Relaxed structures from a DFT study of interstitial H in amorphous Ga-Zn oxide (Ga:Zn = 5:1)

They can include metastable forms and reference structures, such as a clean host or a free molecule. Learned potentials proposed many of the starting structures, and made any amorphous part.

A periodic cell (Ga60HO102Zn12, charge +1), relaxed in HSE06:
175
Lattice="12.78 0 0 0 12.78 0 0 0 12.78" pbc="T T T"
O 12.086 0.095 0.037
Zn 9.462 3.892 0.188
O 12.122 5.358 0.191
Ga 0.977 6.157 0.294
Ga 9.945 8.702 0.258
O 1.786 4.508 0.508
O 6.753 5.221 0.47
O 10.767 10.395 0.613
O 4.99 2.235 0.747
Ga 7.174 9.259 0.668
O 8.239 2.412 0.805
O 8.346 7.819 0.833
O 10.968 2.706 0.892
Ga 0.041 3.478 0.902
O 0.675 9.54 0.904
O 2.244 12.629 0.975
Zn 4.908 4.297 1.261
Ga 8.065 12.365 1.357
Ga 0.53 0.19 1.486
Zn 4.029 0.602 1.488
O 9.538 5.299 1.53
Ga 7.951 6.163 1.462
Ga 6.61 2.205 1.628
Ga 4.565 7.525 1.553
O 10.989 8.226 1.778
O 7.795 10.611 1.829
O 1.278 6.798 1.989
O 6.095 8.394 2.082
O 9.531 0.262 2.212
O 0.752 1.95 2.223
Ga 9.686 2.134 2.236
O 4.315 5.886 2.217
Ga 1.496 8.634 2.229
O 3.333 8.792 2.194
Ga 11.697 9.968 2.24
O 6.737 0.502 2.27
Zn 10.783 6.449 2.329
O 12.629 4.376 2.638
O 12.374 11.886 2.647
O 6.025 3.478 2.82
O 4.499 12.006 2.854
Ga 1.345 5.389 3.171
O 7.26 6.199 3.185
O 3.767 1.86 3.306
O 8.699 3.301 3.415
O 0.269 9.187 3.457
Ga 8.548 10.413 3.49
O 10.344 10.625 3.495
O 10.99 1.721 3.628
Ga 2.015 1.987 3.641
Ga 10.839 12.503 3.553
Ga 6.731 7.925 3.82
Ga 12.24 2.998 3.871
O 2.697 4.399 3.916
Ga 7.122 4.524 3.919
Ga 5.968 12.637 3.901
Ga 3.851 9.042 3.98
O 8.422 8.692 4.098
Zn 4.183 5.732 4.161
Ga 3.252 11.993 4.183
O 10.632 6.638 4.293
Ga 4.958 2.724 4.399
O 7.466 11.605 4.441
O 1.81 0.312 4.539
O 2.629 10.295 4.532
O 3.268 7.419 4.602
O 5.53 9.34 4.557
O 6.373 1.535 4.79
O 0.972 2.826 4.917
O 0.74 5.759 4.916
O 5.435 4.446 5.031
Ga 9.434 3.567 5.056
Ga 9.838 8.071 5.129
Ga 0.898 9.793 5.053
O 11.205 3.957 5.19
Ga 11.757 5.695 5.333
O 4.6 12.368 5.392
O 10.421 12.464 5.416
O 8.144 4.818 5.515
O 6.311 7.239 5.544
Ga 1.875 4.402 5.694
O 0.113 11.194 5.845
O 11.246 8.917 5.96
Ga 0.844 0.037 6.165
O 9.079 2.189 6.184
O 4.016 2.339 6.203
O 1.156 8.359 6.227
Ga 7.593 11.42 6.261
Ga 7.296 1.64 6.416
Ga 2.708 7.305 6.412
Ga 5.644 8.849 6.426
Zn 10.961 10.838 6.433
O 3.199 5.522 6.498
Ga 7.518 6.237 6.511
Ga 10.468 1.03 6.609
O 8.957 10.267 6.593
O 8.949 7.42 6.659
Ga 3.941 0.552 6.778
O 12.357 1.308 6.811
H 4.848 2.552 6.759
Zn 4.946 4.721 7.021
O 6.112 10.577 6.996
O 11.835 6.247 7.088
Ga 12.374 8.023 7.12
O 3.972 8.486 7.12
O 7.345 0.073 7.302
O 6.236 2.773 7.337
O 2.267 12.749 7.328
O 1.293 4.03 7.418
Ga 8.49 8.903 7.716
O 6.368 5.756 7.885
Ga 0.058 2.709 7.953
O 6.754 8.401 8.031
O 11.748 11.369 8.303
O 9.964 0.909 8.364
O 11.244 3.565 8.432
O 4.563 0.123 8.453
Ga 11.199 5.382 8.588
O 2.044 7.454 8.636
Ga 5.76 11.473 8.575
O 1.845 10.273 8.727
Ga 2.589 3.73 8.838
O 4.415 3.827 8.787
O 12.129 8.559 8.827
Ga 3.245 8.962 8.779
Ga 2.873 11.892 9.002
O 1.436 2.285 9.1
Ga 6.198 3.058 9.137
O 9.664 6.299 9.079
Ga 5.987 7.131 9.077
Ga 0.085 10.221 9.17
Zn 9.651 2.618 9.3
O 7.997 3.74 9.335
O 9.174 9.374 9.31
O 4.267 10.54 9.341
Ga 11.037 12.65 9.384
Zn 10.487 8.084 9.794
Ga 1.264 6.51 9.948
O 4.54 7.949 9.885
O 12.258 5.91 10.023
O 6.968 11.379 10.023
Ga 8.418 5.346 10.075
O 2.142 4.912 10.232
O 12.197 0.936 10.284
O 6.852 6.313 10.523
O 2.069 12.555 10.513
O 6.314 2.02 10.627
Ga 8.639 10.631 10.551
Ga 1.274 1.455 10.753
O 10.183 11.694 10.751
O 12.737 10.282 11.048
O 9.769 2.041 11.172
O 2.896 2.33 11.314
O 9.631 4.98 11.408
Ga 4.498 8.955 11.463
Zn 7.949 1.603 11.621
Zn 4.693 1.72 11.616
Ga 11.146 5.985 11.582
O 1.282 7.341 11.683
O 10.777 7.766 11.654
O 2.884 9.785 11.733
Ga 6.15 11.694 11.704
Ga 2.767 4.064 11.784
Ga 11.407 1.647 11.932
Ga 5.713 5.922 11.944
Ga 1.158 9.216 11.987
Ga 11.489 11.318 12.05
O 0.258 2.561 12.051
O 4.462 4.626 12.078
O 8.516 9.694 12.08
Zn 2.857 11.766 12.124
O 4.65 12.573 12.124
O 5.824 9.946 12.294
O 7.642 12.565 12.376
O 4.767 7.434 12.511

A periodic cell (Ga60HO102Zn12, charge -1), relaxed in r2SCAN:
175
Lattice="12.78 0 0 0 12.78 0 0 0 12.78" pbc="T T T"
O 12.14 0.018 0.034
Zn 9.557 3.833 0.106
O 6.734 5.098 0.344
O 12 5.62 0.345
Ga 0.959 6.132 0.315
Ga 9.924 8.698 0.261
O 1.619 4.418 0.539
Ga 7.167 9.206 0.634
O 10.761 10.385 0.626
O 5.012 2.148 0.674
O 8.278 2.383 0.815
O 8.335 7.742 0.755
O 11.022 2.643 0.908
O 0.666 9.463 0.88
O 2.291 12.495 0.939
Ga 0.11 3.274 1.001
Zn 4.877 4.351 1.393
Ga 7.927 6.061 1.352
Ga 8.035 12.316 1.413
Ga 0.591 0.071 1.49
Zn 4.053 0.539 1.474
O 9.498 5.175 1.519
Ga 4.569 7.476 1.492
Ga 6.602 2.204 1.574
O 10.91 8.204 1.816
O 7.79 10.551 1.849
O 1.34 6.75 2.006
O 6.088 8.381 2.029
O 0.831 1.858 2.149
O 3.351 8.809 2.106
O 9.536 0.232 2.205
Ga 9.674 2.119 2.246
Zn 10.852 6.333 2.166
Ga 1.517 8.592 2.226
O 6.756 0.53 2.324
Ga 11.671 9.921 2.261
O 4.383 5.951 2.394
O 12.606 4.294 2.668
O 12.369 11.829 2.655
O 6.001 3.459 2.775
O 4.537 11.97 2.909
O 7.286 6.151 3.105
O 3.798 1.789 3.217
Ga 1.36 5.319 3.166
O 0.278 9.163 3.447
O 8.685 3.242 3.454
Ga 8.515 10.384 3.532
O 10.322 10.605 3.523
O 10.999 1.679 3.624
Ga 2.053 2.011 3.613
Ga 10.826 12.477 3.553
Ga 6.709 7.864 3.744
O 2.709 4.26 3.818
Ga 7.089 4.498 3.901
Ga 3.861 9.076 3.902
Ga 12.184 2.988 3.966
Ga 5.952 12.72 3.961
O 8.39 8.646 4.088
O 10.681 6.553 4.211
Ga 3.272 12.045 4.235
Zn 4.183 5.792 4.335
O 1.755 0.294 4.445
Ga 4.844 2.762 4.421
O 3.156 7.5 4.537
O 5.544 9.358 4.497
O 2.652 10.328 4.526
O 7.465 11.652 4.451
O 6.321 1.629 4.885
O 0.939 2.735 4.915
O 0.782 5.666 4.904
O 5.472 4.433 5.029
Ga 0.928 9.818 5.027
Ga 9.37 3.547 5.115
Ga 9.81 7.93 5.06
O 11.157 3.916 5.273
Ga 11.8 5.651 5.316
O 6.187 7.185 5.437
O 10.351 12.465 5.423
O 8.105 4.821 5.508
O 4.555 12.558 5.461
Ga 1.981 4.231 5.676
O 0.074 11.207 5.795
O 11.152 8.878 5.925
O 3.646 2.589 5.965
Ga 0.798 0.081 6.087
O 1.113 8.378 6.208
O 8.969 2.184 6.27
O 3.242 5.533 6.311
Ga 7.576 11.443 6.266
Ga 2.664 7.304 6.367
Ga 5.609 8.85 6.362
Zn 10.927 10.81 6.377
Ga 7.344 6.195 6.485
Ga 10.385 1.022 6.638
Ga 7.14 1.718 6.559
O 8.855 7.352 6.586
O 8.936 10.289 6.594
Ga 3.852 0.918 6.762
O 12.276 1.311 6.788
O 3.929 8.512 7.046
O 6.095 10.576 6.955
Zn 4.752 4.297 7.114
O 11.813 6.257 7.059
Ga 12.324 8.035 7.074
O 2.215 0.092 7.259
O 1.16 4.114 7.344
O 7.219 0.072 7.361
O 6.131 2.81 7.619
Ga 8.458 8.858 7.642
O 6.179 5.678 7.827
Ga 0.034 2.74 7.891
O 6.724 8.309 7.908
O 11.729 11.342 8.265
O 4.498 0.282 8.395
O 9.919 0.896 8.413
O 11.239 3.593 8.44
Ga 5.761 11.653 8.458
Ga 11.243 5.413 8.597
O 2.073 7.46 8.621
O 1.851 10.306 8.614
Ga 2.643 3.744 8.662
Ga 3.277 9.014 8.727
O 12.136 8.574 8.79
Ga 2.875 11.957 8.87
Ga 5.987 7.064 9.047
O 1.379 2.339 9.069
O 9.74 6.397 9.067
Ga 0.118 10.227 9.127
O 4.274 10.642 9.19
O 9.11 9.364 9.255
Zn 9.786 2.632 9.377
Ga 6.546 3.122 9.37
O 8.241 3.842 9.38
Ga 11.032 12.607 9.368
H 4.558 4.395 9.778
O 4.561 7.987 9.819
Zn 10.495 8.168 9.752
Ga 1.354 6.473 9.946
O 12.316 5.918 10.039
O 6.96 11.393 9.97
Ga 8.498 5.507 10.119
O 5.447 4.443 10.187
O 12.189 0.886 10.277
O 2.188 4.868 10.254
O 2.055 12.537 10.424
O 6.988 6.521 10.541
Ga 8.606 10.612 10.518
Ga 1.296 1.449 10.68
O 6.49 1.825 10.652
O 10.181 11.65 10.745
O 12.774 10.262 11.017
O 9.829 2.074 11.251
O 2.939 2.267 11.315
O 9.715 5.06 11.422
Ga 4.526 8.868 11.46
Zn 4.763 1.672 11.552
Ga 11.201 6.107 11.58
O 10.814 7.891 11.611
O 2.906 9.745 11.63
Zn 8.06 1.482 11.707
O 1.337 7.299 11.693
Ga 6.152 11.661 11.652
Ga 2.68 3.977 11.832
Ga 5.647 5.683 11.766
Ga 11.47 1.576 11.949
O 0.298 2.513 12.033
Ga 1.189 9.174 11.965
Ga 11.505 11.255 12.035
Zn 2.861 11.735 12.016
O 8.509 9.693 12.069
O 4.644 12.531 12.057
O 5.819 9.921 12.271
O 7.645 12.48 12.419
O 4.146 4.816 12.459
O 4.852 7.352 12.457

A periodic cell (Ga60HO102Zn12, charge -1), relaxed in HSE06:
175
Lattice="12.78 0 0 0 12.78 0 0 0 12.78" pbc="T T T"
O 12.135 0.008 0.03
Zn 9.57 3.849 0.128
O 6.727 5.118 0.345
Ga 0.941 6.133 0.322
Ga 9.919 8.71 0.256
O 11.98 5.666 0.354
O 1.595 4.419 0.506
Ga 7.167 9.218 0.639
O 10.779 10.382 0.611
O 5.024 2.133 0.687
O 8.279 2.387 0.817
O 8.328 7.755 0.752
O 11.026 2.645 0.904
O 0.674 9.45 0.873
O 2.291 12.487 0.936
Ga 0.127 3.24 1.003
Zn 4.89 4.358 1.39
Ga 7.914 6.08 1.352
Ga 8.036 12.321 1.415
Ga 0.591 0.057 1.476
Zn 4.039 0.551 1.489
O 9.48 5.197 1.524
Ga 4.574 7.48 1.489
Ga 6.609 2.2 1.588
O 10.893 8.226 1.818
O 7.791 10.559 1.853
O 1.338 6.744 2.009
O 6.087 8.388 2.032
O 0.842 1.834 2.145
O 3.347 8.797 2.111
O 9.536 0.236 2.204
Ga 9.676 2.117 2.24
Zn 10.831 6.359 2.167
Ga 1.514 8.585 2.22
O 6.769 0.532 2.338
Ga 11.667 9.929 2.258
O 4.393 5.958 2.385
O 12.366 11.83 2.647
O 12.62 4.271 2.654
O 6.006 3.459 2.777
O 4.535 11.995 2.925
O 7.276 6.159 3.104
O 3.781 1.815 3.226
Ga 1.34 5.317 3.169
O 8.685 3.238 3.444
O 0.287 9.175 3.438
Ga 8.516 10.388 3.531
O 10.317 10.617 3.511
Ga 10.828 12.482 3.545
O 11.006 1.68 3.61
Ga 2.039 1.983 3.626
Ga 6.709 7.871 3.747
O 2.702 4.297 3.835
Ga 7.076 4.508 3.897
Ga 3.859 9.071 3.899
Ga 12.177 2.994 3.965
Ga 5.958 12.723 3.967
O 8.388 8.655 4.093
O 10.67 6.563 4.218
Zn 4.161 5.778 4.322
Ga 3.28 12.037 4.254
Ga 4.839 2.756 4.439
O 1.763 0.284 4.47
O 3.162 7.501 4.537
O 5.534 9.35 4.502
O 2.656 10.323 4.522
O 7.461 11.644 4.457
O 6.316 1.624 4.893
O 0.938 2.747 4.898
O 0.747 5.66 4.897
O 5.462 4.431 5.022
Ga 0.934 9.811 5.023
Ga 9.353 3.539 5.104
Ga 9.801 7.935 5.069
O 11.137 3.919 5.255
Ga 11.774 5.65 5.321
O 6.198 7.196 5.438
O 10.376 12.468 5.418
O 8.098 4.819 5.496
O 4.56 12.553 5.469
Ga 1.96 4.254 5.672
O 0.091 11.194 5.804
O 11.149 8.874 5.923
O 3.659 2.572 5.976
Ga 0.803 0.066 6.108
O 1.112 8.37 6.203
O 8.971 2.173 6.255
O 3.218 5.543 6.321
Ga 7.571 11.434 6.269
Ga 2.671 7.312 6.356
Ga 5.603 8.845 6.364
Zn 10.933 10.808 6.377
Ga 7.343 6.194 6.479
Ga 10.394 1.022 6.63
Ga 7.144 1.71 6.564
O 8.849 7.353 6.589
O 8.933 10.286 6.597
Ga 3.856 0.907 6.769
O 12.285 1.312 6.783
O 3.926 8.512 7.049
O 6.102 10.565 6.965
Zn 4.75 4.29 7.119
O 11.805 6.258 7.059
Ga 12.322 8.032 7.066
O 2.221 0.088 7.269
O 1.153 4.101 7.335
O 7.225 0.065 7.354
O 6.153 2.808 7.625
Ga 8.447 8.86 7.64
O 6.185 5.683 7.821
Ga 0.033 2.736 7.892
O 6.72 8.303 7.904
O 11.737 11.346 8.267
O 4.504 0.265 8.392
O 9.938 0.902 8.402
O 11.25 3.598 8.446
Ga 5.76 11.639 8.464
Ga 11.255 5.415 8.604
O 1.855 10.309 8.621
Ga 2.637 3.741 8.654
O 2.068 7.481 8.652
Ga 3.277 9.012 8.731
O 12.126 8.587 8.77
Ga 2.881 11.952 8.875
Ga 5.995 7.06 9.046
O 1.37 2.346 9.074
O 9.751 6.385 9.075
Ga 0.122 10.225 9.122
O 4.272 10.635 9.188
O 9.094 9.355 9.254
Zn 9.794 2.634 9.38
Ga 6.55 3.132 9.373
O 8.245 3.843 9.387
Ga 11.034 12.607 9.364
Zn 10.493 8.167 9.739
H 4.562 4.404 9.776
O 4.575 7.989 9.818
O 12.318 5.93 10.046
Ga 1.358 6.476 9.961
O 6.963 11.389 9.974
Ga 8.507 5.502 10.124
O 5.448 4.46 10.175
O 2.188 4.872 10.248
O 12.197 0.868 10.28
O 2.07 12.543 10.425
O 6.993 6.511 10.536
Ga 8.608 10.604 10.514
Ga 1.306 1.447 10.676
O 6.493 1.849 10.66
O 10.188 11.635 10.729
O 0.003 10.253 11.011
O 9.839 2.05 11.243
O 2.943 2.276 11.306
O 9.722 5.055 11.424
Ga 4.531 8.863 11.457
Zn 4.766 1.669 11.564
Ga 11.193 6.12 11.579
O 10.785 7.893 11.602
O 2.913 9.736 11.634
Zn 8.061 1.488 11.713
O 1.333 7.296 11.704
Ga 6.162 11.656 11.655
Ga 2.681 3.983 11.82
Ga 5.643 5.686 11.764
Ga 11.474 1.564 11.943
O 0.305 2.483 12.041
Ga 1.197 9.169 11.962
Ga 11.512 11.25 12.018
Zn 2.877 11.732 12.015
O 4.656 12.524 12.041
O 8.508 9.711 12.076
O 5.824 9.915 12.266
O 7.64 12.485 12.428
O 4.152 4.803 12.451
O 4.844 7.35 12.456

A periodic cell (Ga60HO102Zn12, charge -1), relaxed in r2SCAN:
175
Lattice="12.78 0 0 0 12.78 0 0 0 12.78" pbc="T T T"
O 12.312 5.235 0.092
Ga 1.189 6.068 0.06
Zn 9.419 3.897 0.165
Ga 10.066 8.588 0.285
O 6.933 5.381 0.458
O 4.846 1.944 0.593
Ga 7.248 9.259 0.616
O 10.77 10.307 0.589
O 8.15 2.423 0.75
O 10.926 2.667 0.813
O 2.22 12.559 0.84
Ga 0.03 3.418 0.888
O 0.714 9.626 0.937
O 1.864 4.246 0.977
O 8.479 7.888 0.957
Ga 7.984 12.338 1.345
Ga 0.499 0.092 1.378
Zn 5.218 4.674 1.449
Zn 3.958 0.46 1.525
Ga 6.441 2.149 1.467
O 9.722 5.307 1.484
Ga 8.163 6.204 1.531
Ga 4.561 7.649 1.557
O 1.43 6.716 1.798
O 11.168 8.106 1.776
O 7.79 10.59 1.825
O 6.163 8.395 2.016
O 9.491 0.236 2.124
O 0.69 1.839 2.089
Ga 9.621 2.11 2.178
Ga 1.484 8.529 2.179
O 3.319 8.871 2.216
Ga 11.762 9.914 2.227
O 6.681 0.507 2.25
O 4.358 6.073 2.369
Zn 11.125 6.267 2.38
O 12.546 4.351 2.594
O 12.355 11.828 2.581
O 5.973 3.446 2.692
Ga 1.531 5.167 2.914
O 4.485 11.911 2.932
O 3.731 1.724 3.209
O 7.323 6.136 3.175
O 8.686 3.303 3.369
O 10.341 10.59 3.436
O 10.95 1.673 3.533
Ga 1.961 1.823 3.493
O 0.336 9.138 3.469
Ga 8.542 10.361 3.494
Ga 10.809 12.471 3.469
Ga 12.189 2.962 3.823
O 2.9 4.278 3.839
Ga 6.742 7.877 3.775
Ga 7.098 4.428 3.887
Ga 5.926 12.719 3.913
Ga 3.834 9.041 4.021
O 8.457 8.617 4.08
Zn 4.193 5.811 4.337
O 10.833 6.46 4.331
Ga 3.271 11.984 4.311
O 1.715 0.186 4.428
Ga 4.704 2.811 4.371
O 7.457 11.637 4.396
O 5.557 9.326 4.504
O 6.26 1.655 4.736
O 0.977 2.723 4.725
O 0.927 5.68 4.656
O 3.224 7.453 4.672
O 2.687 10.287 4.719
Ga 9.43 3.575 5.029
O 5.481 4.438 4.957
Ga 9.897 7.848 5.058
Ga 0.939 9.735 5.083
O 11.205 3.854 5.182
O 10.404 12.438 5.343
Ga 12.071 5.49 5.42
O 8.12 4.772 5.499
O 6.238 7.182 5.469
O 4.563 12.587 5.469
Ga 2.003 4.219 5.597
O 11.166 8.898 5.913
O 0.1 11.136 5.85
O 3.617 2.646 6.018
Ga 0.79 0.025 6.095
O 9.004 2.133 6.082
Ga 7.546 11.408 6.213
O 1.121 8.293 6.265
Ga 7.189 1.673 6.359
Ga 5.624 8.822 6.386
Zn 10.921 10.811 6.354
Ga 10.415 1.013 6.541
O 3.226 5.433 6.47
Ga 7.421 6.172 6.47
Ga 2.679 7.216 6.497
O 8.891 7.344 6.579
O 8.926 10.299 6.588
O 12.299 1.287 6.746
Ga 3.87 0.962 6.757
O 0.64 4.261 6.859
O 6.054 10.575 6.915
Zn 4.88 4.348 7.019
O 11.709 6.302 7.041
Ga 12.291 8.037 7.094
O 3.971 8.446 7.119
O 2.232 0.104 7.24
O 7.197 0.071 7.256
O 6.22 2.79 7.361
Ga 8.497 8.847 7.621
Ga 0.008 2.829 7.735
O 6.259 5.696 7.825
O 6.752 8.352 7.946
O 9.867 0.881 8.294
O 11.688 11.362 8.251
O 4.511 0.339 8.396
O 11.163 3.543 8.402
Ga 5.745 11.676 8.401
Ga 11.241 5.363 8.545
O 2.114 7.468 8.681
Ga 3.253 9.047 8.745
O 1.813 10.34 8.662
O 12.108 8.572 8.813
O 1.386 2.461 8.946
Ga 2.856 11.996 8.852
O 4.569 3.853 9.036
H 2.098 5 8.955
Ga 5.94 7.09 8.996
O 9.705 6.302 9.065
Ga 0.059 10.241 9.125
O 4.242 10.681 9.14
Ga 6.28 3.044 9.162
O 9.171 9.305 9.235
Zn 9.646 2.603 9.267
Ga 10.957 12.639 9.317
Ga 2.797 3.653 9.38
O 8.032 3.757 9.355
Zn 10.492 8.054 9.787
O 4.585 8.035 9.852
O 6.961 11.356 9.892
O 12.361 5.8 9.966
Ga 1.387 6.454 10.007
Ga 8.47 5.368 10.076
O 12.117 0.955 10.196
O 2.051 12.699 10.377
O 6.852 6.315 10.476
Ga 8.592 10.555 10.455
Ga 1.134 1.518 10.56
O 6.362 1.922 10.595
O 10.102 11.676 10.692
O 2.927 2.598 11.041
O 12.713 10.384 11.009
O 9.741 1.978 11.121
Zn 4.666 1.611 11.447
O 9.707 4.941 11.38
O 2.179 5.391 11.384
Ga 11.275 5.907 11.544
Ga 4.474 8.93 11.471
Zn 7.955 1.535 11.609
O 0.984 7.521 11.605
O 10.775 7.666 11.628
O 2.856 9.791 11.632
Ga 6.135 11.636 11.56
O 4.581 12.472 11.761
Ga 11.376 1.634 11.9
Ga 5.781 5.945 11.945
Zn 2.794 11.769 11.948
O 0.279 2.513 11.988
Ga 1.092 9.29 11.979
O 8.523 9.614 11.994
Ga 11.38 11.288 12.002
Ga 2.966 3.961 12.294
O 4.694 4.516 12.339
O 5.823 9.917 12.271
O 7.571 12.511 12.355
O 4.699 7.39 12.506
O 12.009 0.056 12.754

A periodic cell (Ga60HO102Zn12, charge -1), relaxed in HSE06:
175
Lattice="12.78 0 0 0 12.78 0 0 0 12.78" pbc="T T T"
O 12.296 5.234 0.074
Ga 1.161 6.077 0.058
Zn 9.436 3.905 0.182
Ga 10.049 8.609 0.267
O 6.909 5.378 0.455
O 4.886 1.946 0.607
Ga 7.241 9.266 0.619
O 10.782 10.316 0.571
O 8.168 2.414 0.753
O 10.933 2.667 0.816
O 2.226 12.576 0.847
Ga 0.032 3.419 0.884
O 1.842 4.262 0.95
O 8.464 7.89 0.938
O 0.718 9.634 0.936
Ga 8.001 12.337 1.343
Ga 0.511 0.111 1.393
Zn 5.197 4.638 1.442
Zn 3.951 0.497 1.542
Ga 6.473 2.138 1.488
O 9.687 5.322 1.493
Ga 8.128 6.215 1.519
Ga 4.568 7.638 1.555
O 1.4 6.728 1.791
O 11.149 8.136 1.76
O 7.797 10.593 1.821
O 6.158 8.401 2.022
O 9.5 0.236 2.128
O 0.712 1.851 2.11
Ga 9.631 2.106 2.181
Ga 1.479 8.538 2.175
O 3.316 8.845 2.217
Ga 11.761 9.928 2.213
O 6.706 0.495 2.26
O 4.366 6.062 2.355
Zn 11.053 6.321 2.379
O 12.533 4.342 2.587
O 12.36 11.838 2.582
O 6.002 3.443 2.688
Ga 1.468 5.194 2.909
O 4.485 11.935 2.929
O 3.74 1.765 3.224
O 7.312 6.148 3.171
O 8.69 3.296 3.364
O 10.342 10.598 3.422
O 10.959 1.673 3.532
Ga 1.976 1.868 3.524
O 0.334 9.147 3.461
Ga 8.549 10.362 3.483
Ga 10.817 12.473 3.471
Ga 12.186 2.967 3.824
O 2.812 4.306 3.829
Ga 6.737 7.884 3.779
Ga 7.094 4.441 3.876
Ga 5.941 12.692 3.91
Ga 3.824 9.03 4.017
O 8.446 8.631 4.086
Zn 4.154 5.773 4.307
O 10.772 6.494 4.324
Ga 3.275 11.985 4.305
O 1.743 0.216 4.448
Ga 4.759 2.751 4.425
O 7.459 11.611 4.402
O 5.538 9.313 4.51
O 6.295 1.615 4.745
O 0.959 2.738 4.748
O 0.852 5.712 4.653
O 3.224 7.444 4.669
O 2.68 10.288 4.686
O 5.467 4.423 4.94
Ga 9.413 3.565 5.024
Ga 9.866 7.879 5.086
Ga 0.938 9.738 5.074
O 11.184 3.875 5.161
O 10.42 12.435 5.345
Ga 11.992 5.528 5.389
O 8.11 4.771 5.486
O 6.249 7.192 5.472
O 4.578 12.56 5.46
Ga 1.924 4.289 5.578
O 0.118 11.14 5.85
O 11.169 8.899 5.915
O 3.682 2.6 6.037
Ga 0.812 0.024 6.104
O 9.025 2.121 6.078
Ga 7.552 11.386 6.215
O 1.123 8.3 6.261
Ga 7.22 1.645 6.37
O 3.197 5.43 6.45
Ga 5.617 8.809 6.388
Zn 10.932 10.811 6.362
Ga 10.437 1.009 6.54
Ga 7.408 6.163 6.469
Ga 2.68 7.219 6.486
O 8.873 7.343 6.595
O 8.926 10.277 6.597
O 12.315 1.284 6.749
Ga 3.893 0.918 6.761
O 0.632 4.269 6.889
O 6.069 10.552 6.926
Zn 4.861 4.309 7.006
O 11.695 6.311 7.032
Ga 12.296 8.038 7.088
O 3.964 8.442 7.117
O 2.251 0.082 7.248
O 7.221 0.046 7.255
O 6.274 2.786 7.354
Ga 8.475 8.842 7.638
Ga 0.017 2.825 7.738
O 6.238 5.692 7.814
O 6.738 8.338 7.955
O 9.891 0.883 8.29
O 11.697 11.361 8.257
O 4.531 0.297 8.392
O 11.179 3.543 8.412
Ga 5.752 11.639 8.415
Ga 11.255 5.359 8.536
O 2.111 7.465 8.687
Ga 3.252 9.033 8.746
O 1.82 10.333 8.681
O 12.107 8.582 8.8
O 1.387 2.444 8.947
Ga 2.869 11.981 8.864
O 4.573 3.804 9.004
H 2.127 4.991 8.962
Ga 5.933 7.072 8.998
Ga 6.299 3.039 9.15
O 9.717 6.286 9.073
Ga 0.066 10.24 9.127
O 4.245 10.657 9.148
O 9.156 9.292 9.246
Zn 9.661 2.604 9.269
Ga 10.964 12.637 9.319
Ga 2.804 3.63 9.363
O 8.044 3.759 9.351
Zn 10.496 8.047 9.775
O 4.582 8.023 9.856
O 6.969 11.347 9.901
O 12.357 5.816 9.961
Ga 1.372 6.478 10.017
Ga 8.474 5.362 10.078
O 12.13 0.928 10.213
O 2.071 12.702 10.38
O 6.842 6.29 10.47
Ga 8.601 10.553 10.461
Ga 1.139 1.51 10.559
O 6.378 1.943 10.598
O 10.115 11.666 10.685
O 2.928 2.612 11.038
O 12.724 10.391 11.007
O 9.758 1.965 11.117
O 9.698 4.944 11.388
O 2.163 5.427 11.383
Zn 4.687 1.632 11.462
Ga 11.261 5.914 11.533
Ga 4.479 8.931 11.468
Zn 7.968 1.538 11.613
O 0.966 7.539 11.61
O 10.754 7.667 11.623
Ga 6.145 11.64 11.566
O 2.866 9.794 11.653
O 4.6 12.485 11.745
Ga 11.386 1.63 11.905
Ga 5.769 5.94 11.943
O 0.285 2.503 11.99
Ga 1.1 9.303 11.982
O 8.525 9.629 12.005
Ga 11.398 11.302 11.997
Zn 2.818 11.782 11.96
Ga 2.937 3.988 12.266
O 4.665 4.527 12.331
O 5.83 9.918 12.263
O 7.579 12.512 12.359
O 4.717 7.399 12.507
O 12.018 0.061 12.767
